Relaxed structures from a DFT study of these cases:
- the reaction Ti* + 4 Hacac(g) → Ti vacancy holding 4 H + Ti(acac)4(g) at a top Ti atom (originally bonded to 5 O) on bare rutile TiO2(110)
- the etch reaction TiO2(s) + 4 Hacac(g) → Ti(acac)4(g) + 2 H2O(g) of bulk TiO2 (P42/mnm)
- a top Ti atom (originally bonded to 5 O) carrying 3 acac (the surface has 3 H on its O atoms) on bare rutile TiO2(110)
- a top Ti atom (originally bonded to 5 O) carrying 4 acac (the surface has 4 H on its O atoms) on bare rutile TiO2(110)
- the reaction Ti(acac)3* + Hacac(g) → Ti(acac)4* + H* (on O) at a top Ti atom (originally bonded to 5 O) on bare rutile TiO2(110)
- the reaction Ti(acac)4* + 4 H* (on O) → Ti vacancy holding 4 H + Ti(acac)4(g) at a top Ti atom (originally bonded to 5 O) on bare rutile TiO2(110)

They can include metastable forms and reference structures, such as a clean host or a free molecule. Learned potentials proposed many of the starting structures, and made any amorphous part.

A slab (C20H44O86Ti36), relaxed in r2SCAN+rVV10 with the first 54 atoms held:
186
Lattice="10.9719 0 0 3.3121 10.4601 0 0 0 30" pbc="T T F"
H 0.693 0.504 6
H 3.074 2.247 6
H 5.455 3.991 6
H 7.835 5.734 6
H 10.216 7.477 6
H 12.597 9.221 6
H 6.201 1.511 6.433
O 2.484 1.582 6.391
O 4.865 3.325 6.391
H 8.581 3.255 6.433
H 10.962 4.998 6.433
O 7.245 5.068 6.391
H 2.371 6.741 6.433
O 9.626 6.812 6.391
H 4.751 8.485 6.433
O 12.007 8.555 6.391
H 7.132 10.228 6.433
O 3.415 10.299 6.391
O 6.676 0.872 7.001
O 9.057 2.615 7.001
O 11.438 4.358 7.001
O 2.846 6.102 7.001
O 5.227 7.845 7.001
O 7.608 9.588 7.001
Ti 0 0 8.27
Ti 5.486 0 8.27
O 9.032 0.152 8.27
O 4.321 1.591 8.27
Ti 2.381 1.743 8.27
Ti 7.867 1.743 8.27
O 11.413 1.895 8.27
O 6.701 3.335 8.27
Ti 4.761 3.487 8.27
Ti 10.247 3.487 8.27
O 2.821 3.639 8.27
O 9.082 5.078 8.27
Ti 1.656 5.23 8.27
Ti 7.142 5.23 8.27
O 5.202 5.382 8.27
O 11.463 6.821 8.27
Ti 4.037 6.973 8.27
Ti 9.523 6.973 8.27
O 7.583 7.125 8.27
O 2.871 8.565 8.27
Ti 6.417 8.717 8.27
Ti 11.903 8.717 8.27
O 9.963 8.869 8.27
O 5.252 10.308 8.27
O 6.676 0.872 9.538
O 9.057 2.615 9.538
O 11.438 4.358 9.538
O 2.846 6.102 9.538
O 5.227 7.845 9.538
O 7.608 9.588 9.538
O 2.386 1.721 10.273
O 4.809 3.488 10.282
O 7.169 5.221 10.293
O 9.543 6.959 10.292
O 11.951 8.719 10.29
O 3.33 10.443 10.302
O 8.635 0.71 11.536
O 4.758 1.009 11.533
Ti 3.546 2.568 11.451
O 7.119 2.755 11.548
O 2.42 4.204 11.512
Ti 6.005 4.35 11.493
O 4.801 5.934 11.515
Ti 8.374 6.081 11.472
O 11.888 6.245 11.548
O 7.178 7.671 11.525
Ti 5.27 7.852 11.53
Ti 10.823 7.879 11.487
O 9.552 9.41 11.516
Ti 13.201 9.634 11.502
Ti 6.723 0.879 11.612
O 11.011 2.455 11.554
Ti 9.106 2.603 11.636
Ti 11.475 4.361 11.604
O 9.513 4.506 11.55
Ti 2.897 6.09 11.593
O 3.303 7.984 11.565
Ti 7.668 9.589 11.553
O 5.668 9.711 11.554
Ti 1.287 0.909 11.686
O 2.455 1.753 12.768
O 4.762 3.51 12.802
O 9.537 6.964 12.795
O 11.878 8.705 12.846
O 0.018 0.008 12.871
O 7.156 5.21 12.872
O 6.713 0.828 13.505
O 9.038 2.611 13.521
O 11.466 4.327 13.53
O 2.872 6.063 13.522
O 5.257 7.759 13.526
O 7.598 9.569 13.495
H 3.592 1.357 14.263
Ti 4.799 3.525 14.573
Ti 9.522 6.993 14.569
Ti 4.03 6.92 14.733
Ti 6.425 8.783 14.689
Ti 0.165 0.045 14.791
O 4.388 1.585 14.788
Ti 7.216 5.246 14.807
O 2.855 8.508 14.779
O 9.931 8.815 14.845
Ti 12.003 8.761 14.751
O 5.247 10.16 14.85
Ti 5.647 0.006 14.881
O 9.046 0.123 14.91
O 6.632 3.336 14.94
Ti 10.289 3.364 14.921
O 9.075 5.118 14.91
Ti 12.47 5.211 14.928
O 5.172 5.356 14.892
O 11.4 6.805 14.918
O 7.592 7.108 14.874
Ti 7.913 1.75 14.958
O 11.305 1.824 15
H 2.38 2.867 15.001
O 2.891 3.691 15.042
O 6.658 0.857 16.064
O 9.013 2.637 16.061
O 11.429 4.329 16.071
O 2.834 6.108 16.074
O 7.646 9.507 16.054
O 5.072 7.932 16.192
O 11.809 8.72 16.804
O 7.05 5.401 16.93
H 2.706 6.652 16.887
H 7.173 9.748 16.877
H 2.624 1.524 16.967
O 3.451 10.082 17.017
H 4.338 1.569 17.346
H 9.652 5.372 17.387
H 11.432 2.223 17.51
H 9.481 8.914 17.746
C 11.516 9.557 17.696
C 10.359 0.407 17.772
C 3.337 1.612 17.787
H 9.136 3.767 17.756
Ti 4.708 8.552 17.865
C 7.624 5.228 18.029
C 9.044 0.164 18.099
C 9.052 4.802 18.095
H 11.529 6.548 18.108
O 2.985 7.549 18.178
O 6.154 9.788 18.18
C 11.024 1.622 18.326
H 3.225 2.578 18.279
C 10.214 9.363 18.417
C 3.181 0.472 18.746
H 12.636 5.321 18.672
O 5.505 7.113 18.734
H 8.588 0.884 18.766
H 9.826 10.298 18.818
H 10.329 2.23 18.9
H 0.879 1.316 18.97
C 12.155 6.261 18.958
H 9.455 4.908 19.1
C 13.182 7.32 19.177
C 6.958 5.382 19.285
H 10.375 8.677 19.256
C 5.922 6.232 19.578
O 4.059 9.408 19.68
H 11.533 6.107 19.837
C 3.448 0.635 20.073
H 7.393 4.847 20.12
H 3.672 1.65 20.382
C 13.268 8.016 20.372
C 3.219 9.061 20.552
H 4.203 6 20.795
C 5.267 6.213 20.921
O 6.797 8.866 20.893
C 6.852 10.074 21.095
H 12.576 7.777 21.166
H 5.366 7.197 21.38
H 10.924 0.438 21.617
H 5.71 5.458 21.568
C 3.248 9.83 21.839
H 4.182 9.596 22.356
C 3.764 0.14 22.503
H 13.38 9.594 22.49
H 4.723 0.663 22.558
H 2.994 0.866 22.775
H 7.077 9.774 23.211

A slab (C20H44O86Ti36), relaxed in r2SCAN+rVV10 with the first 54 atoms held:
186
Lattice="10.9719 0 0 3.3121 10.4601 0 0 0 30" pbc="T T F"
H 0.693 0.504 6
H 3.074 2.247 6
H 5.455 3.991 6
H 7.835 5.734 6
H 10.216 7.477 6
H 12.597 9.221 6
H 6.201 1.511 6.433
O 2.484 1.582 6.391
O 4.865 3.325 6.391
H 8.581 3.255 6.433
H 10.962 4.998 6.433
O 7.245 5.068 6.391
H 2.371 6.741 6.433
O 9.626 6.812 6.391
H 4.751 8.485 6.433
O 12.007 8.555 6.391
H 7.132 10.228 6.433
O 3.415 10.299 6.391
O 6.676 0.872 7.001
O 9.057 2.615 7.001
O 11.438 4.358 7.001
O 2.846 6.102 7.001
O 5.227 7.845 7.001
O 7.608 9.588 7.001
Ti 0 0 8.27
Ti 5.486 0 8.27
O 9.032 0.152 8.27
O 4.321 1.591 8.27
Ti 2.381 1.743 8.27
Ti 7.867 1.743 8.27
O 11.413 1.895 8.27
O 6.701 3.335 8.27
Ti 4.761 3.487 8.27
Ti 10.247 3.487 8.27
O 2.821 3.639 8.27
O 9.082 5.078 8.27
Ti 1.656 5.23 8.27
Ti 7.142 5.23 8.27
O 5.202 5.382 8.27
O 11.463 6.821 8.27
Ti 4.037 6.973 8.27
Ti 9.523 6.973 8.27
O 7.583 7.125 8.27
O 2.871 8.565 8.27
Ti 6.417 8.717 8.27
Ti 11.903 8.717 8.27
O 9.963 8.869 8.27
O 5.252 10.308 8.27
O 6.676 0.872 9.538
O 9.057 2.615 9.538
O 11.438 4.358 9.538
O 2.846 6.102 9.538
O 5.227 7.845 9.538
O 7.608 9.588 9.538
O 2.387 1.716 10.272
O 4.813 3.488 10.283
O 7.169 5.218 10.296
O 9.543 6.955 10.294
O 11.952 8.715 10.29
O 3.331 10.438 10.303
O 8.637 0.708 11.525
O 4.762 1.01 11.535
O 11.013 2.453 11.549
Ti 3.546 2.558 11.451
O 2.422 4.2 11.505
Ti 6.001 4.346 11.494
O 4.804 5.935 11.514
Ti 8.366 6.07 11.486
O 7.181 7.673 11.521
Ti 5.266 7.845 11.53
Ti 10.815 7.867 11.473
O 9.551 9.408 11.514
Ti 13.199 9.628 11.502
Ti 6.722 0.871 11.592
Ti 9.103 2.596 11.639
O 7.121 2.753 11.554
Ti 11.474 4.349 11.601
O 9.515 4.505 11.554
Ti 2.893 6.08 11.6
O 11.89 6.243 11.553
O 3.307 7.983 11.574
Ti 7.662 9.579 11.565
O 5.666 9.709 11.555
Ti 1.285 0.901 11.686
O 2.455 1.75 12.766
O 4.76 3.514 12.802
O 9.533 6.967 12.796
O 11.872 8.706 12.844
O 0.012 0.01 12.872
O 7.16 5.222 12.882
O 6.738 0.81 13.492
O 9.048 2.601 13.52
O 11.474 4.313 13.528
O 2.881 6.042 13.52
O 5.281 7.749 13.531
O 7.586 9.571 13.5
H 3.602 1.355 14.223
Ti 4.807 3.514 14.572
Ti 9.536 6.973 14.57
Ti 4.04 6.915 14.738
Ti 12.006 8.748 14.735
Ti 6.404 8.785 14.716
Ti 0.153 0.043 14.794
Ti 5.664 0 14.84
O 4.399 1.57 14.753
Ti 7.214 5.249 14.832
O 2.855 8.494 14.767
O 5.243 10.16 14.837
O 9.052 0.109 14.918
O 6.641 3.328 14.935
Ti 10.294 3.357 14.921
O 9.078 5.106 14.908
Ti 12.485 5.194 14.922
O 5.18 5.346 14.897
O 11.41 6.791 14.904
O 7.609 7.111 14.934
O 9.93 8.798 14.867
Ti 7.917 1.743 14.961
O 11.308 1.815 15.007
H 2.399 2.847 15.064
O 2.905 3.675 15.061
O 6.662 0.846 16.047
O 9.022 2.624 16.059
O 11.437 4.321 16.068
O 2.837 6.101 16.069
O 7.635 9.563 16.069
O 5.071 7.907 16.167
O 11.792 8.682 16.802
H 7.925 9.004 16.795
H 2.504 1.318 16.896
O 7.063 5.365 16.948
H 2.698 6.633 16.889
O 3.44 10.058 17.01
H 4.214 1.584 17.192
H 9.662 5.222 17.379
H 11.395 2.206 17.55
C 3.24 1.494 17.677
C 11.533 9.485 17.729
C 10.353 0.368 17.786
H 9.078 3.659 17.816
Ti 4.688 8.516 17.862
C 9.048 0.106 18.127
C 9.045 4.708 18.116
C 7.635 5.19 18.053
H 11.541 6.456 18.089
H 3.029 2.429 18.197
O 2.946 7.526 18.177
H 9.773 8.351 18.206
O 6.093 9.676 18.187
H 9.586 10.123 18.281
C 11.019 1.574 18.358
C 10.255 9.285 18.497
C 3.295 0.334 18.625
H 1.669 5.26 18.726
O 5.454 7.034 18.706
H 8.594 0.8 18.824
H 0.897 1.26 18.967
H 10.334 2.155 18.971
C 12.143 6.205 18.966
H 9.466 4.832 19.111
C 13.16 7.274 19.182
C 7.001 5.402 19.312
C 5.959 6.253 19.593
H 10.432 9.279 19.574
O 4.057 9.349 19.71
C 3.923 0.456 19.834
H 11.498 6.073 19.832
H 4.287 1.448 20.079
H 7.482 4.94 20.164
C 13.25 7.962 20.383
O 7.329 8.659 20.564
C 3.194 9.011 20.566
C 7.553 9.851 20.757
H 4.33 6.091 20.942
C 5.393 6.342 20.974
H 12.558 7.717 21.176
H 5.49 7.369 21.327
H 10.476 0.371 21.577
H 5.904 5.671 21.661
H 5.882 0.339 21.79
C 3.165 9.825 21.826
C 8.255 10.293 22.031
H 4.181 9.926 22.211
H 4.329 0.554 22.577
H 13.484 9.4 22.586
H 8.456 9.428 22.659

A slab (C20H44O86Ti36), relaxed in r2SCAN+rVV10 with the first 54 atoms held:
186
Lattice="10.9719 0 0 3.3121 10.4601 0 0 0 30" pbc="T T F"
H 0.693 0.504 6
H 3.074 2.247 6
H 5.455 3.991 6
H 7.835 5.734 6
H 10.216 7.477 6
H 12.597 9.221 6
H 6.201 1.511 6.433
O 2.484 1.582 6.391
O 4.865 3.325 6.391
H 8.581 3.255 6.433
H 10.962 4.998 6.433
O 7.245 5.068 6.391
H 2.371 6.741 6.433
O 9.626 6.812 6.391
H 4.751 8.485 6.433
O 12.007 8.555 6.391
H 7.132 10.228 6.433
O 3.415 10.299 6.391
O 6.676 0.872 7.001
O 9.057 2.615 7.001
O 11.438 4.358 7.001
O 2.846 6.102 7.001
O 5.227 7.845 7.001
O 7.608 9.588 7.001
Ti 0 0 8.27
Ti 5.486 0 8.27
O 9.032 0.152 8.27
O 4.321 1.591 8.27
Ti 2.381 1.743 8.27
Ti 7.867 1.743 8.27
O 11.413 1.895 8.27
O 6.701 3.335 8.27
Ti 4.761 3.487 8.27
Ti 10.247 3.487 8.27
O 2.821 3.639 8.27
O 9.082 5.078 8.27
Ti 1.656 5.23 8.27
Ti 7.142 5.23 8.27
O 5.202 5.382 8.27
O 11.463 6.821 8.27
Ti 4.037 6.973 8.27
Ti 9.523 6.973 8.27
O 7.583 7.125 8.27
O 2.871 8.565 8.27
Ti 6.417 8.717 8.27
Ti 11.903 8.717 8.27
O 9.963 8.869 8.27
O 5.252 10.308 8.27
O 6.676 0.872 9.538
O 9.057 2.615 9.538
O 11.438 4.358 9.538
O 2.846 6.102 9.538
O 5.227 7.845 9.538
O 7.608 9.588 9.538
O 2.398 1.705 10.274
O 4.795 3.493 10.274
O 7.164 5.228 10.293
O 9.541 6.966 10.302
O 11.934 8.713 10.302
O 3.325 10.448 10.303
O 8.646 0.708 11.547
O 4.759 1.006 11.533
Ti 3.581 2.504 11.485
O 11.01 2.453 11.532
O 7.135 2.763 11.545
O 2.424 4.207 11.521
Ti 5.997 4.3 11.457
O 9.508 4.512 11.548
O 4.798 5.932 11.526
Ti 2.909 6.046 11.522
Ti 8.382 6.059 11.47
O 11.879 6.244 11.544
O 7.178 7.683 11.539
Ti 10.818 7.835 11.508
O 3.3 7.99 11.546
O 9.553 9.41 11.542
Ti 13.196 9.589 11.474
Ti 1.285 0.91 11.648
Ti 9.098 2.582 11.64
Ti 11.473 4.338 11.627
Ti 5.263 7.851 11.601
Ti 7.656 9.553 11.579
O 5.671 9.722 11.563
Ti 6.731 0.833 11.654
O 2.406 1.795 12.769
O 4.797 3.462 12.776
O 9.508 6.969 12.818
O 7.153 5.235 12.872
O 11.893 8.69 12.864
O 3.343 10.443 12.87
O 6.727 0.847 13.505
O 9.093 2.616 13.525
O 11.433 4.32 13.528
O 2.842 6.1 13.485
O 5.242 7.789 13.539
O 7.594 9.611 13.523
H 2.508 2.994 14.131
Ti 4.798 3.411 14.567
Ti 3.985 6.899 14.621
Ti 9.474 7.014 14.603
Ti 7.087 5.24 14.733
Ti 3.403 10.356 14.723
O 2.835 3.674 14.764
Ti 11.894 8.705 14.759
O 9.064 0.075 14.91
O 4.546 1.694 14.933
Ti 7.899 1.66 14.95
O 6.702 3.379 14.925
Ti 12.455 5.166 14.936
O 5.181 5.374 14.885
O 11.384 6.773 14.877
O 7.573 7.133 14.949
O 2.863 8.481 14.872
O 9.954 8.808 14.887
Ti 6.526 8.852 14.865
Ti 5.483 0.094 14.962
Ti 10.115 3.503 14.964
O 9.037 5.132 15.003
O 5.123 10.068 15.041
O 11.306 1.809 15.081
H 1.248 1.995 15.33
O 2.862 6.017 16.048
O 6.754 0.822 16.079
O 9.022 2.599 16.069
O 11.419 4.308 16.09
O 7.626 9.627 16.054
O 5.191 7.813 16.346
H 3.048 1.464 16.437
H 5.708 7.049 16.699
O 11.839 8.582 16.826
H 2.813 6.538 16.879
O 6.709 5.536 17.082
O 3.272 10.07 17.257
C 2.929 1.875 17.439
H 6.294 2.865 17.411
H 1.906 2.236 17.542
H 3.604 2.723 17.559
H 10.882 2.295 17.701
H 7.965 3.23 17.65
C 11.388 9.335 17.722
C 10.081 0.352 17.949
H 9.643 8.103 17.914
H 11.713 6.225 18.041
Ti 4.64 8.83 18.042
C 6.977 3.387 18.086
C 6.663 4.848 18.134
H 9.369 9.836 18.142
C 8.777 0.014 18.197
O 5.905 10.132 18.228
O 3.122 7.432 18.255
C 10.062 9.013 18.338
C 3.222 0.802 18.429
C 10.617 1.623 18.52
H 1.946 5.117 18.649
H 8.212 0.691 18.825
C 12.336 6.004 18.914
O 5.68 7.538 18.923
H 0.537 1.42 19.115
H 9.87 2.125 19.134
H 6.919 2.926 19.071
C 2.277 7.157 19.173
C 4.11 1.008 19.447
C 6.336 5.352 19.431
H 10.152 8.91 19.422
H 4.564 1.992 19.478
H 11.696 5.788 19.767
C 5.892 6.605 19.785
O 3.888 9.43 19.82
H 6.444 4.649 20.245
C 4.554 0.057 20.443
C 13.146 7.9 20.351
C 2.964 9.023 20.595
O 7.457 9.367 20.555
H 6.556 0.755 20.795
H 12.393 7.623 21.074
C 5.61 6.936 21.217
C 5.643 0.57 21.371
H 4.53 7.01 21.364
H 6.057 7.904 21.444
H 10.115 0.396 21.52
H 5.357 1.521 21.826
C 13.727 9.85 21.824
H 6.002 6.17 21.883
H 9.161 10.293 22.144
H 3.704 9.949 22.355
H 12.97 9.431 22.484

A slab (C20H44O86Ti36), relaxed in r2SCAN+rVV10 with the first 54 atoms held:
186
Lattice="10.9719 0 0 3.3121 10.4601 0 0 0 30" pbc="T T F"
H 0.693 0.504 6
H 3.074 2.247 6
H 5.455 3.991 6
H 7.835 5.734 6
H 10.216 7.477 6
H 12.597 9.221 6
H 6.201 1.511 6.433
O 2.484 1.582 6.391
O 4.865 3.325 6.391
H 8.581 3.255 6.433
H 10.962 4.998 6.433
O 7.245 5.068 6.391
H 2.371 6.741 6.433
O 9.626 6.812 6.391
H 4.751 8.485 6.433
O 12.007 8.555 6.391
H 7.132 10.228 6.433
O 3.415 10.299 6.391
O 6.676 0.872 7.001
O 9.057 2.615 7.001
O 11.438 4.358 7.001
O 2.846 6.102 7.001
O 5.227 7.845 7.001
O 7.608 9.588 7.001
Ti 0 0 8.27
Ti 5.486 0 8.27
O 9.032 0.152 8.27
O 4.321 1.591 8.27
Ti 2.381 1.743 8.27
Ti 7.867 1.743 8.27
O 11.413 1.895 8.27
O 6.701 3.335 8.27
Ti 4.761 3.487 8.27
Ti 10.247 3.487 8.27
O 2.821 3.639 8.27
O 9.082 5.078 8.27
Ti 1.656 5.23 8.27
Ti 7.142 5.23 8.27
O 5.202 5.382 8.27
O 11.463 6.821 8.27
Ti 4.037 6.973 8.27
Ti 9.523 6.973 8.27
O 7.583 7.125 8.27
O 2.871 8.565 8.27
Ti 6.417 8.717 8.27
Ti 11.903 8.717 8.27
O 9.963 8.869 8.27
O 5.252 10.308 8.27
O 6.676 0.872 9.538
O 9.057 2.615 9.538
O 11.438 4.358 9.538
O 2.846 6.102 9.538
O 5.227 7.845 9.538
O 7.608 9.588 9.538
O 2.385 1.722 10.279
O 4.802 3.486 10.28
O 7.167 5.229 10.293
O 9.545 6.968 10.297
O 11.944 8.718 10.3
O 3.333 10.442 10.307
O 8.645 0.71 11.539
O 4.76 1.018 11.537
Ti 3.543 2.545 11.474
O 7.12 2.763 11.548
O 2.416 4.2 11.51
Ti 6.003 4.311 11.457
O 9.511 4.511 11.545
O 4.797 5.934 11.511
Ti 2.904 6.072 11.522
Ti 8.388 6.081 11.459
O 11.885 6.246 11.544
O 7.183 7.677 11.543
Ti 10.826 7.87 11.507
O 9.549 9.407 11.536
Ti 13.199 9.618 11.495
O 11.013 2.454 11.559
Ti 9.102 2.589 11.635
Ti 11.469 4.357 11.629
Ti 5.274 7.843 11.594
O 3.292 7.979 11.564
Ti 7.653 9.585 11.566
O 5.667 9.714 11.55
Ti 6.72 0.85 11.661
Ti 1.281 0.9 11.673
O 2.453 1.739 12.777
O 4.756 3.534 12.799
O 9.541 6.95 12.807
O 7.156 5.219 12.873
O 11.89 8.697 12.865
O 3.338 10.454 12.876
O 6.728 0.836 13.505
O 9.037 2.621 13.516
O 11.452 4.33 13.54
O 2.845 6.041 13.502
O 5.237 7.774 13.532
O 7.582 9.612 13.502
H 3.628 1.4 14.196
Ti 4.784 3.553 14.571
Ti 3.959 6.924 14.618
Ti 9.523 6.976 14.585
O 4.411 1.62 14.744
Ti 7.189 5.253 14.732
Ti 0.13 0.041 14.774
Ti 6.518 8.836 14.83
O 9.939 8.809 14.849
Ti 11.962 8.766 14.769
O 9.038 0.111 14.915
Ti 10.255 3.33 14.927
O 5.172 5.383 14.9
O 11.394 6.799 14.948
O 7.587 7.126 14.888
O 2.849 8.489 14.861
Ti 7.853 1.731 14.956
O 11.313 1.818 15.007
H 2.377 2.853 15.008
O 6.625 3.366 14.959
O 2.878 3.684 15.043
O 9.046 5.122 14.952
Ti 12.443 5.187 14.963
O 5.162 10.059 14.985
Ti 8.871 10.427 14.96
O 7.639 9.587 16.036
O 6.656 0.874 16.078
O 9.002 2.603 16.054
O 11.4 4.318 16.093
O 2.841 6.086 16.066
O 5.174 7.777 16.321
H 5.677 6.993 16.649
H 2.482 1.363 16.807
H 2.665 6.675 16.828
O 11.748 8.746 16.835
O 6.892 5.638 17.033
H 4.178 1.686 17.148
O 3.364 10.087 17.131
H 9.476 5.204 17.418
H 11.337 2.241 17.546
C 3.188 1.606 17.599
H 8.708 3.687 17.698
H 9.373 8.962 17.73
C 11.422 9.581 17.714
C 10.25 0.441 17.838
H 2.936 2.568 18.048
Ti 4.572 8.701 18.027
C 8.93 0.208 18.125
C 8.801 4.697 18.108
C 7.466 5.358 18.116
H 11.447 6.529 18.059
O 2.883 7.584 18.21
O 5.966 9.852 18.275
C 10.919 1.663 18.372
C 10.113 9.376 18.416
C 3.226 0.515 18.621
H 12.574 5.307 18.589
H 8.445 0.947 18.749
H 9.729 10.303 18.839
H 10.22 2.29 18.922
C 12.068 6.224 18.906
O 5.362 7.258 18.898
H 0.769 1.368 19.029
H 9.243 4.663 19.102
C 13.07 7.296 19.175
H 10.261 8.661 19.233
C 6.909 5.594 19.412
C 3.868 0.696 19.814
H 11.439 6.023 19.77
C 5.899 6.456 19.753
O 3.886 9.434 19.794
H 4.286 1.684 19.975
H 7.386 5.074 20.232
C 13.112 7.967 20.397
C 3.006 9.04 20.622
O 7.102 8.981 20.761
C 7.449 10.156 20.822
H 4.311 6.287 21.147
C 5.376 6.531 21.151
H 12.401 7.696 21.163
H 5.495 7.553 21.513
H 10.332 0.402 21.642
H 5.961 0.453 21.674
H 5.904 5.845 21.81
C 13.9 9.829 21.892
C 4.954 0.183 22.007
H 4.514 1.082 22.445
H 3.917 9.851 22.357
H 13.166 9.431 22.589
H 8.334 9.857 22.755

A slab (C20H44O86Ti36), relaxed in r2SCAN+rVV10 with the first 54 atoms held:
186
Lattice="10.9719 0 0 3.3121 10.4601 0 0 0 30" pbc="T T F"
H 0.693 0.504 6
H 3.074 2.247 6
H 5.455 3.991 6
H 7.835 5.734 6
H 10.216 7.477 6
H 12.597 9.221 6
H 6.201 1.511 6.433
O 2.484 1.582 6.391
O 4.865 3.325 6.391
H 8.581 3.255 6.433
H 10.962 4.998 6.433
O 7.245 5.068 6.391
H 2.371 6.741 6.433
O 9.626 6.812 6.391
H 4.751 8.485 6.433
O 12.007 8.555 6.391
H 7.132 10.228 6.433
O 3.415 10.299 6.391
O 6.676 0.872 7.001
O 9.057 2.615 7.001
O 11.438 4.358 7.001
O 2.846 6.102 7.001
O 5.227 7.845 7.001
O 7.608 9.588 7.001
Ti 0 0 8.27
Ti 5.486 0 8.27
O 9.032 0.152 8.27
O 4.321 1.591 8.27
Ti 2.381 1.743 8.27
Ti 7.867 1.743 8.27
O 11.413 1.895 8.27
O 6.701 3.335 8.27
Ti 4.761 3.487 8.27
Ti 10.247 3.487 8.27
O 2.821 3.639 8.27
O 9.082 5.078 8.27
Ti 1.656 5.23 8.27
Ti 7.142 5.23 8.27
O 5.202 5.382 8.27
O 11.463 6.821 8.27
Ti 4.037 6.973 8.27
Ti 9.523 6.973 8.27
O 7.583 7.125 8.27
O 2.871 8.565 8.27
Ti 6.417 8.717 8.27
Ti 11.903 8.717 8.27
O 9.963 8.869 8.27
O 5.252 10.308 8.27
O 6.676 0.872 9.538
O 9.057 2.615 9.538
O 11.438 4.358 9.538
O 2.846 6.102 9.538
O 5.227 7.845 9.538
O 7.608 9.588 9.538
O 0.03 0.003 10.296
O 2.403 1.733 10.307
O 4.766 3.472 10.296
O 7.146 5.22 10.296
O 9.53 6.966 10.297
O 11.922 8.713 10.295
Ti 13.183 9.623 11.445
O 8.639 0.709 11.535
Ti 6.714 0.855 11.534
O 11.007 2.458 11.543
O 7.129 2.759 11.535
Ti 5.879 4.303 11.486
O 9.496 4.518 11.532
O 4.805 5.944 11.537
Ti 8.329 6.072 11.454
O 11.878 6.261 11.532
O 7.185 7.678 11.544
Ti 10.739 7.823 11.458
Ti 5.22 7.866 11.532
O 3.303 8.008 11.529
O 9.57 9.417 11.537
Ti 1.248 0.943 11.612
O 4.76 1.011 11.555
Ti 3.569 2.529 11.595
Ti 9.059 2.623 11.648
O 2.418 4.205 11.569
Ti 11.455 4.357 11.632
Ti 2.869 6.068 11.647
O 5.684 9.732 11.564
Ti 7.627 9.557 11.68
O 2.395 1.75 12.824
O 7.162 5.216 12.81
O 11.899 8.699 12.803
O 4.803 3.473 12.867
O 9.528 6.962 12.88
O 3.323 10.442 12.873
O 6.725 0.875 13.479
O 9.096 2.636 13.522
O 11.404 4.384 13.51
O 2.834 6.151 13.505
O 5.232 7.823 13.492
O 7.636 9.58 13.558
H 2.451 3.029 14.078
H 2.412 0.525 14.271
Ti 7.101 5.209 14.583
Ti 11.873 8.718 14.567
O 2.814 3.68 14.72
Ti 9.48 6.996 14.717
Ti 5.622 0.123 14.752
O 9.07 0.122 14.817
Ti 4.749 3.341 14.815
Ti 6.292 8.587 14.786
O 5.304 10.3 14.833
Ti 3.288 10.368 14.766
O 4.487 1.599 14.92
O 6.724 3.382 14.924
Ti 10.211 3.539 14.94
Ti 12.572 5.264 14.937
O 5.267 5.415 14.891
Ti 4.013 6.881 14.938
O 7.569 7.121 14.91
O 2.8 8.535 14.861
O 9.973 8.86 14.904
Ti 7.931 1.779 14.973
O 11.337 1.834 15.04
O 9.031 5.128 14.999
O 11.423 6.873 14.972
H 1.207 1.987 15.489
O 6.792 0.812 16.003
O 11.473 4.314 16.032
O 5.184 7.887 16.009
O 9.057 2.644 16.092
O 2.843 6.047 16.061
O 7.646 9.634 16.326
H 8.201 8.895 16.674
O 4.638 3.65 16.823
O 3.297 10.173 16.869
H 11.664 9.854 17.011
O 9.207 7.334 17.075
H 12.19 8.127 17.059
O 2.777 1.641 17.388
H 9.027 4.728 17.525
H 5.222 6.03 17.608
C 12.23 9.104 17.567
H 11.093 2.172 17.691
C 4.012 4.267 17.719
H 10.699 5.107 17.723
C 13.678 9.477 17.727
H 7.023 3.228 17.818
Ti 3.777 0.147 17.993
C 2.171 2.618 18.01
O 5.349 1.245 18.218
C 2.75 3.847 18.216
C 9.715 5.276 18.17
C 9.391 6.732 18.161
O 5.528 9.597 18.309
H 7.888 1.852 18.417
C 4.684 5.446 18.355
C 0.808 2.31 18.532
H 11.747 8.943 18.532
C 7.175 2.623 18.717
H 2.195 4.562 18.81
H 3.971 6.086 18.871
C 3.36 8.965 18.883
O 8.139 9.26 18.885
H 0.83 1.372 19.089
C 5.876 2.002 19.091
H 5.407 5.064 19.085
C 4.717 9.019 19.117
H 11.405 3.118 19.157
H 9.687 4.863 19.177
C 9.35 7.36 19.448
H 7.586 3.234 19.518
H 2.753 8.418 19.592
C 8.798 8.584 19.747
O 3.357 0.898 19.911
H 6.105 7.687 20.022
C 5.253 2.257 20.316
H 9.762 6.792 20.271
C 5.316 8.378 20.33
C 4.003 1.717 20.637
H 4.571 7.847 20.921
H 5.781 9.157 20.937
H 5.728 2.932 21.014
C 8.918 9.164 21.127
H 9.449 10.117 21.065
H 7.927 9.382 21.53
H 2.412 2.656 21.668
H 9.449 8.496 21.801
C 3.325 2.11 21.917
H 3.022 1.214 22.462
H 3.955 2.733 22.549
